Relaxed structures: F-43m ZnSe(100) on Fdd2 Sr3P4(110)

4 cells of ZnSe(100) on 1 of Sr3P4(110), with [010] along [001]; the film is strained by +3.4% and −0.5% in the plane and −1.5% along its normal. The learned potential PET-MAD placed the film on the substrate, for up to three pairs of terminations. DFT then relaxed up to 6 Å on each side of the interface, with the rest of the substrate held and the rest of the film rigid, and the same atoms of each slab alone.

The interface (32 P, 28 Se, 24 Sr and 28 Zn atoms), relaxed in r2SCAN+rVV10:
112
Lattice="5.837 0 0 0 11.2349 0 0 0 53.76" pbc="T T F"
P 1.218 2.711 6.629
Sr 0.048 0.093 7.407
Sr 1.423 5.525 7.442
P 1.481 8.572 8.181
P 2.832 10.353 8.215
P 5.675 3.039 8.301
Sr 2.848 2.288 9.13
Sr 4.361 8.088 9.388
P 2.929 5.511 9.993
P 1.447 7.202 10.034
P 5.812 1.627 10.139
Sr 0.012 4.585 11.027
Sr 1.481 10.211 11.041
P 1.431 1.933 11.814
P 4.322 9.467 12.095
Sr 4.386 1.211 12.808
Sr 2.927 6.787 12.859
P 4.368 4.193 13.812
P 5.782 5.913 13.792
P 2.909 9.78 13.787
Sr 1.438 3.446 14.688
Sr 5.815 9.064 14.688
P 5.782 0.98 15.585
P 4.368 2.7 15.565
P 2.909 8.348 15.59
Sr 2.927 0.106 16.518
Sr 4.386 5.682 16.569
P 4.322 8.661 17.282
P 1.404 4.935 17.606
Sr 1.467 7.914 18.32
Sr 0.008 2.255 18.37
P 2.863 1.381 19.304
P 5.828 5.248 19.298
P 1.45 10.896 19.323
Sr 2.897 4.532 20.2
Sr 4.356 10.149 20.2
P 5.828 3.816 21.102
P 2.863 7.682 21.096
P 1.45 9.403 21.077
Sr 0.008 6.809 22.03
Sr 1.467 1.15 22.08
P 1.429 4.133 22.784
P 4.337 0.436 23.037
Sr 4.425 3.39 23.853
Sr 2.967 8.967 23.858
P 2.856 0.829 24.712
P 4.432 6.333 24.846
P 0.003 8.062 25.001
Sr 1.487 5.537 25.523
Sr 5.67 11.188 25.705
P 2.62 10.53 26.347
P 4.286 4.992 26.669
P 0.002 3.401 27.042
Sr 2.964 2.25 27.485
Sr 4.612 7.849 27.95
P 3.989 10.836 28.037
Zn 0.88 4.143 29.157
Zn 2.226 10.538 29.557
Se 0.203 0.33 30.233
Se 5.78 6.04 30.212
Se 2.823 3.185 30.279
Se 3.029 8.488 30.452
Zn 4.35 4.585 31.629
Zn 4.593 10.08 31.637
Zn 1.512 1.696 31.758
Zn 1.469 7.205 31.778
Se 3.053 0.268 33.039
Se 5.829 3.132 33.036
Se 0.079 8.686 33.129
Se 2.957 5.862 33.151
Zn 4.444 1.69 34.461
Zn 1.477 4.446 34.479
Zn 4.428 7.299 34.487
Zn 1.561 10.135 34.452
Se 0.059 0.275 35.855
Se 2.978 3.084 35.855
Se 0.059 5.893 35.855
Se 2.978 8.701 35.855
Zn 1.518 1.68 37.244
Zn 4.437 4.488 37.244
Zn 1.518 7.297 37.244
Zn 4.437 10.106 37.244
Se 2.978 0.275 38.634
Se 0.059 3.084 38.634
Se 2.978 5.893 38.634
Se 0.059 8.701 38.634
Zn 4.437 1.68 40.023
Zn 1.518 4.488 40.023
Zn 4.437 7.297 40.023
Zn 1.518 10.106 40.023
Se 0.059 0.275 41.413
Se 2.978 3.084 41.413
Se 0.059 5.893 41.413
Se 2.978 8.701 41.413
Zn 1.518 1.68 42.802
Zn 4.437 4.488 42.802
Zn 1.518 7.297 42.802
Zn 4.437 10.106 42.802
Se 2.971 0.286 44.191
Se 0.063 3.071 44.192
Se 2.971 5.904 44.191
Se 0.063 8.688 44.192
Zn 4.433 1.68 45.608
Zn 1.516 4.489 45.587
Zn 4.433 7.297 45.608
Zn 1.516 10.107 45.587
Se 5.748 0.118 47.036
Se 3.125 3.248 47.036
Se 5.748 5.735 47.036
Se 3.125 8.865 47.036
Zn 1.518 1.683 47.143
Zn 1.518 7.301 47.143

The strained slab of F-43m ZnSe(100) alone (28 Se and 28 Zn atoms), relaxed in r2SCAN+rVV10:
56
Lattice="5.837 0 0 0 11.2349 0 0 0 30.24" pbc="T T F"
Zn 1.517 4.497 6.616
Zn 1.517 10.112 6.615
Se 5.748 0.442 6.72
Se 3.123 2.929 6.719
Se 5.747 6.061 6.719
Se 3.123 8.544 6.719
Zn 4.437 4.493 8.146
Zn 4.436 10.109 8.146
Zn 1.518 1.683 8.167
Zn 1.518 7.299 8.169
Se 2.969 0.264 9.566
Se 0.064 3.1 9.566
Se 2.969 5.881 9.569
Se 0.065 8.718 9.566
Zn 4.436 1.681 10.942
Zn 4.437 7.299 10.942
Zn 1.517 4.489 10.961
Zn 1.518 10.107 10.961
Se 0.056 0.275 12.337
Se 2.975 3.083 12.337
Se 0.056 5.892 12.337
Se 2.975 8.701 12.337
Zn 1.515 1.679 13.726
Zn 4.434 4.488 13.726
Zn 1.515 7.296 13.726
Zn 4.434 10.105 13.726
Se 2.975 0.275 15.116
Se 0.056 3.083 15.116
Se 2.975 5.892 15.116
Se 0.056 8.701 15.116
Zn 4.434 1.679 16.505
Zn 1.515 4.488 16.505
Zn 4.434 7.296 16.505
Zn 1.515 10.105 16.505
Se 0.056 0.275 17.895
Se 2.975 3.083 17.895
Se 0.056 5.892 17.895
Se 2.975 8.701 17.895
Zn 1.515 1.679 19.284
Zn 4.434 4.488 19.284
Zn 1.515 7.296 19.284
Zn 4.434 10.105 19.284
Se 2.968 0.286 20.673
Se 0.06 3.07 20.674
Se 2.968 5.903 20.673
Se 0.06 8.688 20.674
Zn 4.43 1.679 22.091
Zn 1.513 4.489 22.07
Zn 4.43 7.297 22.091
Zn 1.513 10.106 22.07
Se 5.745 0.117 23.518
Se 3.122 3.248 23.519
Se 5.745 5.734 23.518
Se 3.122 8.865 23.519
Zn 1.515 1.683 23.625
Zn 1.515 7.3 23.625

The interface (32 P, 28 Se, 24 Sr and 28 Zn atoms), relaxed in r2SCAN+rVV10:
112
Lattice="5.837 0 0 0 11.2349 0 0 0 56" pbc="T T F"
P 1.218 2.711 7.023
Sr 0.048 0.093 7.801
Sr 1.423 5.525 7.836
P 1.481 8.572 8.575
P 2.832 10.353 8.608
P 5.675 3.039 8.694
Sr 2.848 2.288 9.524
Sr 4.361 8.088 9.782
P 2.929 5.511 10.387
P 1.447 7.202 10.428
P 5.812 1.627 10.532
Sr 0.012 4.585 11.421
Sr 1.481 10.211 11.435
P 1.431 1.933 12.208
P 4.322 9.467 12.489
Sr 4.386 1.211 13.202
Sr 2.927 6.787 13.252
P 4.368 4.193 14.206
P 5.782 5.913 14.186
P 2.909 9.78 14.181
Sr 1.438 3.446 15.082
Sr 5.815 9.064 15.082
P 5.782 0.98 15.979
P 4.368 2.7 15.959
P 2.909 8.348 15.984
Sr 2.927 0.106 16.912
Sr 4.386 5.682 16.963
P 4.322 8.661 17.676
P 1.404 4.935 18
Sr 1.467 7.914 18.714
Sr 0.008 2.255 18.764
P 2.863 1.381 19.697
P 5.828 5.248 19.692
P 1.45 10.896 19.717
Sr 2.897 4.532 20.594
Sr 4.356 10.149 20.594
P 5.828 3.816 21.495
P 2.863 7.682 21.49
P 1.45 9.403 21.471
Sr 0.008 6.809 22.424
Sr 1.467 1.15 22.474
P 1.399 4.134 23.167
P 4.346 0.338 23.557
Sr 4.324 3.376 24.094
Sr 2.944 8.922 24.291
P 2.936 0.656 25.249
P 4.371 6.346 25.217
P 5.829 8.057 25.246
Sr 1.489 5.559 26.095
Sr 5.831 11.204 26.234
P 5.81 3.062 26.579
P 4.501 4.821 26.931
P 2.869 10.545 27.038
Sr 3.092 2.287 27.887
Sr 4.491 7.819 27.983
P 4.262 10.689 28.939
Se 1.51 7.646 29.128
Se 0.815 2.885 29.664
Zn 2.694 9.547 30.305
Zn 5.543 0.894 30.382
Zn 0.359 6.86 31.026
Zn 2.262 3.308 31.398
Se 4.219 7.991 31.906
Se 1.228 10.753 31.894
Se 4.203 2.236 32.175
Se 1.303 5.234 32.458
Zn 2.671 0.817 33.449
Zn 5.655 9.384 33.371
Zn 5.564 3.703 33.593
Zn 2.884 6.72 33.56
Se 4.203 10.735 34.848
Se 1.287 2.304 34.878
Se 4.186 5.183 34.929
Se 1.266 8.031 34.867
Zn 5.654 0.947 36.266
Zn 2.736 3.755 36.266
Zn 5.654 6.564 36.266
Zn 2.736 9.373 36.266
Se 4.195 2.351 37.656
Se 1.276 5.16 37.656
Se 4.195 7.968 37.656
Se 1.276 10.777 37.656
Zn 2.736 0.947 39.045
Zn 5.654 3.755 39.045
Zn 2.736 6.564 39.045
Zn 5.654 9.373 39.045
Se 1.276 2.351 40.435
Se 4.195 5.16 40.435
Se 1.276 7.968 40.435
Se 4.195 10.777 40.435
Zn 5.654 0.947 41.824
Zn 2.736 3.755 41.824
Zn 5.654 6.564 41.824
Zn 2.736 9.373 41.824
Se 4.195 2.351 43.214
Se 1.276 5.16 43.214
Se 4.195 7.968 43.214
Se 1.276 10.777 43.214
Zn 2.755 0.959 44.594
Zn 5.632 3.746 44.595
Zn 2.755 6.576 44.594
Zn 5.632 9.363 44.595
Se 1.277 2.353 45.986
Se 4.195 5.163 46.022
Se 1.277 7.97 45.986
Se 4.195 10.78 46.022
Zn 0.181 0.595 47.293
Zn 2.375 4.115 47.291
Zn 0.181 6.212 47.293
Zn 2.375 9.733 47.291
Se 1.269 5.153 49.007
Se 1.269 10.771 49.007

The strained slab of F-43m ZnSe(100) alone (28 Se and 28 Zn atoms), relaxed in r2SCAN+rVV10:
56
Lattice="5.837 0 0 0 11.2349 0 0 0 33.6" pbc="T T F"
Se 1.281 2.35 6.841
Se 1.275 7.976 6.84
Zn 0.182 1.31 8.558
Zn 2.37 3.403 8.558
Zn 0.18 6.929 8.556
Zn 2.37 9.02 8.559
Se 4.194 2.355 9.829
Se 4.193 7.971 9.829
Se 1.273 5.163 9.864
Se 1.274 10.78 9.866
Zn 2.761 0.931 11.252
Zn 5.628 3.773 11.254
Zn 2.76 6.547 11.252
Zn 5.627 9.39 11.254
Se 1.275 2.352 12.621
Se 1.274 7.968 12.621
Se 4.193 5.16 12.651
Se 4.192 10.778 12.652
Zn 5.652 0.947 14.02
Zn 2.733 3.756 14.02
Zn 5.652 6.565 14.02
Zn 2.733 9.373 14.02
Se 4.192 2.351 15.409
Se 1.274 5.16 15.409
Se 4.192 7.969 15.409
Se 1.274 10.777 15.409
Zn 2.733 0.947 16.798
Zn 5.652 3.756 16.798
Zn 2.733 6.565 16.798
Zn 5.652 9.373 16.798
Se 1.274 2.351 18.188
Se 4.192 5.16 18.188
Se 1.274 7.969 18.188
Se 4.192 10.777 18.188
Zn 5.652 0.947 19.577
Zn 2.733 3.756 19.577
Zn 5.652 6.565 19.577
Zn 2.733 9.373 19.577
Se 4.192 2.351 20.967
Se 1.274 5.16 20.967
Se 4.192 7.969 20.967
Se 1.274 10.777 20.967
Zn 2.752 0.959 22.348
Zn 5.63 3.746 22.349
Zn 2.752 6.577 22.348
Zn 5.63 9.363 22.349
Se 1.274 2.353 23.739
Se 1.274 7.97 23.739
Se 4.192 5.163 23.775
Se 4.192 10.78 23.775
Zn 0.179 0.595 25.046
Zn 2.373 4.116 25.044
Zn 0.179 6.213 25.046
Zn 2.373 9.733 25.044
Se 1.266 5.153 26.76
Se 1.266 10.771 26.76
